Relaxed surfaces of MgAl2SiN4 (I-42m)

Miller indices refer to the conventional cell with roughly a = 4.5 Å, c = 8.5 Å. A slab's termination, or an adsorbate's site, needn't be the most stable one. Unless it was free, the lattice is the bulk crystal's, which may come from another functional.

A (110) slab (8 Al, 4 Mg, 16 N and 4 Si atoms), relaxed in r2SCAN with the first 16 atoms held:
32
Lattice="5.2613 0 0 -1.471 5.0514 0 0 0 25.5545" pbc="T T F"
Mg 0 0 10.318
N 1.907 0.771 10.318
Si 1.895 2.526 10.318
N 3.583 3.005 10.318
N 1.045 3.164 11.714
Al 2.631 0 11.896
Al -0.736 2.526 11.896
N 4.411 0.638 12.079
Si 0 0 13.475
N 1.688 0.479 13.475
Mg 1.895 2.526 13.475
N 3.802 3.297 13.475
N 4.411 0.638 14.871
Al 2.631 0 15.054
Al -0.736 2.526 15.054
N 1.045 3.164 15.237
N 1.676 0.536 7.205
Mg 1.922 2.505 7.159
N 3.744 3.293 7.205
Si -1.275 4.904 7.447
N 4.388 0.655 8.516
Al 2.63 0.002 8.712
Al 4.524 2.526 8.712
N 1.038 3.169 8.914
N 1.887 0.78 16.633
N 3.569 3.021 16.633
Si 1.887 2.532 16.66
Mg -1.451 5.036 16.696
Al -0.625 2.377 18.037
N 1.014 3.187 18.033
Al 1.333 4.987 18.037
N 4.368 0.67 18.407

A (102) slab (14 Al, 7 Mg, 28 N and 7 Si atoms), relaxed in r2SCAN:
56
Lattice="4.4656 0 0 0 12.2722 0 0 0 23.7007" pbc="T T F"
N 0.79 4.652 7.149
N 1.231 1.611 7.194
Mg 0.119 12.254 7.217
Al 0.166 2.985 7.445
N 0.97 7.534 7.369
N 1.18 10.592 7.358
Al 0.166 9.154 7.505
Si 0.154 6.093 7.558
Al 2.21 1.41 8.724
Mg 2.224 4.466 8.686
N 3.408 6.148 8.749
N 3.205 9.183 8.673
Si 2.208 10.663 8.723
Al 2.228 7.595 8.787
N 3.229 12.079 8.817
N 3.444 2.863 8.889
N 0.987 1.437 10.237
N 1.26 10.661 10.236
Si 4.457 2.868 10.336
Al 4.464 12.095 10.281
N 0.978 4.334 10.394
Al 4.447 5.938 10.367
N 1.212 7.393 10.398
Mg 4.448 9.059 10.353
N 3.481 2.903 11.792
Al 2.218 4.307 11.845
N 3.187 5.951 11.761
Mg 2.231 1.261 11.85
Si 2.203 7.397 11.85
N 3.187 8.843 11.94
Al 2.218 10.487 11.856
N 3.481 11.891 11.909
Mg 4.448 5.736 13.347
N 1.212 7.402 13.303
Al 4.447 8.857 13.333
N 0.978 10.461 13.306
Al 4.464 2.7 13.42
Si 4.457 11.927 13.364
N 0.987 1.086 13.463
N 1.26 4.134 13.465
N 3.444 11.931 14.812
N 3.229 2.716 14.884
Al 2.228 7.2 14.914
Al 2.21 1.112 14.977
Si 2.208 4.132 14.977
N 3.205 5.612 15.028
N 3.408 8.647 14.952
Mg 2.224 10.329 15.014
Si 0.154 8.702 16.142
Al 0.166 5.641 16.195
N 1.18 4.203 16.343
N 0.97 7.261 16.331
Al 0.166 11.81 16.255
N 1.231 0.912 16.507
Mg 0.119 2.54 16.484
N 0.79 10.143 16.552

A (103) slab (20 Al, 10 Mg, 40 N and 10 Si atoms), relaxed in r2SCAN with the first 30 atoms held:
80
Lattice="8.2197 0 0 2.4261 8.5954 0 0 0 26.1981" pbc="T T F"
N 4.448 2.359 11.098
N 5.661 6.657 11.098
Al 6.264 2.872 11.317
Al 7.477 7.17 11.317
N 7.264 1.296 11.674
N 8.477 5.593 11.674
Mg 0.942 2.054 11.911
Mg 2.155 6.352 11.911
N 2.162 0.415 12.148
N 3.375 4.713 12.148
Al 3.838 1.237 12.505
Al 5.051 5.534 12.505
N 6.332 4.147 12.724
N 7.545 8.445 12.724
Si 6.735 0.419 13.099
Si 7.948 4.717 13.099
N 9.029 3.386 13.474
N 10.242 7.684 13.474
Al 2.625 3.899 13.693
Al 3.838 8.197 13.693
N 3.625 2.323 14.05
N 4.838 6.62 14.05
Mg 5.522 3.081 14.287
Mg 6.735 7.379 14.287
N 6.743 1.443 14.524
N 7.956 5.74 14.524
Al 8.419 2.264 14.881
Al 9.632 6.561 14.881
N 1.48 0.877 15.1
N 2.693 5.174 15.1
Mg 0.794 0.646 6.958
N 2.34 2.161 7.353
N 3.554 7.294 7.386
Al 3.767 3.167 7.798
N 5.378 2.286 7.919
N 6.585 6.587 7.976
Al 5.184 7.716 7.96
Si 6.841 2.541 8.604
Si 8.074 6.807 8.616
N 8.047 1.362 8.693
N 9.266 5.662 8.71
Al 2.837 6.238 8.731
Al 1.678 1.863 9.021
N 3.796 4.552 9.163
N 2.688 0.296 9.415
Mg 4.569 1.031 9.446
Mg 5.716 5.294 9.38
N 7.03 3.741 9.787
N 8.25 8.041 9.785
Al 7.521 0.173 10.125
Al 8.738 4.524 10.099
N 1.743 3.136 10.385
N 2.965 7.395 10.355
Si 3.367 3.713 10.697
Si 4.566 7.968 10.762
Si 3.099 1.42 15.437
Si 4.321 5.765 15.502
N 4.17 0.096 15.844
N 5.398 4.423 15.814
Al 5.95 0.602 16.069
Al 7.162 4.983 16.104
N 8.189 3.418 16.397
N 9.46 7.695 16.425
Mg 1.886 4.114 16.745
N 3.095 2.497 16.783
Mg 3.154 8.332 16.826
N 4.413 6.704 17.036
Al 4.783 3.295 17.17
N 6.086 1.895 17.493
N 7.344 6.223 17.496
Al 6.103 7.643 17.471
Si 7.719 2.29 17.562
Si 8.967 6.558 17.613
N 0.624 1.319 18.24
Al 2.423 1.543 18.244
N 1.894 5.582 18.259
Al 3.712 5.496 18.397
N 3.585 0.326 18.814
N 4.406 3.893 18.846
Mg 4.9 1.808 19.24
